Relaxed structures: Mg0.25Zn0.75O/ZnO on In0.3125Al0.6875N(10−10)

Each layer is strained to the substrate's lattice, and an alloy is one quasirandom cell.

Bulk Mg0.25Zn0.75O, strained in its (10-10) plane (4 Mg, 16 O and 12 Zn atoms), relaxed in r2SCAN+rVV10:
32
Lattice="10.404 0 0 0 6.48 0 0 -3.24 5.5929" pbc="T T T"
O 0.663 1.615 0.939
Zn 3.893 1.596 0.933
O 5.875 1.618 0.936
Zn 9.089 1.633 0.928
Zn 9.095 4.847 0.925
O 0.667 4.865 0.938
Zn 3.894 4.883 0.941
O 5.874 4.852 0.93
Zn 1.298 3.239 1.849
Mg 1.271 0.001 1.861
O 3.238 0 1.879
Zn 6.494 -0.013 1.866
O 8.483 -0.001 1.862
O 3.283 3.238 1.861
Mg 6.469 3.241 1.865
O 8.44 3.241 1.86
O 0.678 0.005 3.727
Mg 3.883 -0.003 3.727
O 5.851 0.01 3.734
Zn 9.1 0.011 3.74
O 0.672 3.24 3.725
Zn 3.888 3.246 3.744
O 5.871 3.229 3.725
Zn 9.097 3.236 3.719
Zn 6.481 -1.625 4.647
Zn 1.284 -1.617 4.668
O 3.266 -1.611 4.659
O 8.468 -1.619 4.651
Zn 1.294 1.622 4.669
O 3.279 1.613 4.66
Mg 6.476 1.622 4.661
O 8.447 1.625 4.656

Bulk ZnO, strained in its (10-10) plane (ZnO), relaxed in r2SCAN+rVV10:
{"group": "Cmc2_1", "cell": {"a": 3.24, "b": 5.585, "c": 5.202}, "sites": [["O", "4a", 0, 0.3328, 0.8726], ["Zn", "4a", 0, 0.333, 0.2524]]}

A superlattice of the two layers (8 Mg, 64 O and 56 Zn atoms), relaxed in r2SCAN:
128
Lattice="10.404 0 0 0 6.48 0 0 0 22.3565" pbc="T T T"
O 0.666 1.616 0.947
Zn 3.891 1.602 0.941
Zn 9.092 1.637 0.941
Zn 9.094 4.849 0.942
O 0.667 4.867 0.947
Zn 3.886 4.882 0.939
O 5.866 4.863 0.948
O 5.87 1.63 0.954
Mg 1.275 0.002 1.859
O 3.238 0.001 1.883
Zn 6.493 0.001 1.877
O 8.478 0.004 1.869
Zn 1.294 3.241 1.859
O 3.278 3.242 1.864
O 8.436 3.243 1.871
Mg 6.471 3.251 1.867
O 0.677 0.003 3.72
O 5.849 0.019 3.744
Zn 9.099 0.011 3.743
O 0.667 3.239 3.733
Zn 3.889 3.245 3.744
O 5.873 3.233 3.725
Zn 9.094 3.238 3.729
Mg 3.886 6.473 3.726
Zn 1.294 1.617 4.666
O 3.28 1.606 4.653
Mg 6.478 1.631 4.665
O 8.443 1.625 4.66
Zn 1.284 4.865 4.666
O 3.267 4.87 4.655
Zn 6.477 4.861 4.653
O 8.464 4.864 4.655
O 0.668 1.626 6.53
Zn 3.892 1.639 6.527
O 5.874 1.611 6.522
Zn 9.094 1.608 6.52
Zn 3.889 4.836 6.523
O 0.664 4.852 6.532
O 5.871 4.866 6.534
Zn 9.088 4.874 6.523
Mg 1.275 3.239 7.445
Zn 1.295 6.478 7.442
Mg 6.468 0.005 7.46
O 8.435 0.002 7.451
O 3.238 3.237 7.467
Zn 6.49 3.231 7.457
O 8.478 3.24 7.452
O 3.279 6.477 7.451
Zn 3.891 0 9.332
O 0.681 3.24 9.307
Mg 3.886 3.23 9.309
Zn 9.102 3.247 9.326
O 5.848 3.253 9.324
O 0.668 6.476 9.314
O 5.875 6.462 9.318
Zn 9.094 6.474 9.309
O 3.269 1.627 10.239
Zn 6.483 1.619 10.229
O 8.466 1.62 10.237
O 3.282 4.841 10.24
Zn 1.298 4.86 10.249
O 8.447 4.861 10.241
Zn 1.289 1.617 10.25
Mg 6.485 4.856 10.251
O 0.661 1.617 12.114
Zn 3.89 1.614 12.107
O 5.869 1.618 12.108
Zn 9.087 1.618 12.106
O 0.666 4.858 12.111
Zn 3.893 4.86 12.114
O 5.871 4.856 12.105
Zn 9.093 4.859 12.101
Zn 1.289 3.237 13.042
O 3.266 3.236 13.037
Zn 6.488 3.24 13.043
O 8.467 3.24 13.034
Zn 1.289 6.478 13.043
O 3.265 6.478 13.04
Zn 6.488 6.474 13.042
O 8.466 6.477 13.035
O 0.664 3.239 14.909
Zn 3.89 3.238 14.905
O 5.867 3.238 14.911
Zn 9.092 3.239 14.903
O 0.664 6.478 14.91
Zn 3.891 6.479 14.907
O 5.867 6.479 14.911
Zn 9.091 6.479 14.903
Zn 1.289 1.619 15.839
O 3.265 1.619 15.835
Zn 6.492 1.618 15.84
O 8.468 1.619 15.832
Zn 1.289 4.858 15.839
O 3.266 4.858 15.834
Zn 6.491 4.858 15.839
O 8.468 4.859 15.833
O 0.665 1.619 17.707
Zn 3.89 1.621 17.703
O 5.867 1.62 17.708
Zn 9.092 1.62 17.701
O 0.665 4.86 17.707
Zn 3.89 4.859 17.703
O 5.867 4.859 17.708
Zn 9.092 4.86 17.701
Zn 1.288 0 18.638
O 3.265 0 18.63
Zn 6.492 0 18.636
O 8.469 0 18.633
Zn 1.29 3.24 18.635
O 3.267 3.24 18.635
Zn 6.49 3.24 18.64
O 8.467 3.24 18.63
O 0.664 0.001 20.506
Zn 3.888 0.002 20.497
O 5.864 0.003 20.502
Zn 9.091 0.002 20.503
O 0.661 3.241 20.501
Zn 3.89 3.241 20.505
O 5.867 3.242 20.509
Zn 9.088 3.242 20.498
Zn 1.285 1.626 21.434
O 3.263 1.62 21.431
Zn 6.486 1.617 21.441
O 8.465 1.623 21.43
Zn 1.285 4.856 21.434
O 3.262 4.863 21.428
Zn 6.486 4.868 21.437
O 8.466 4.862 21.431
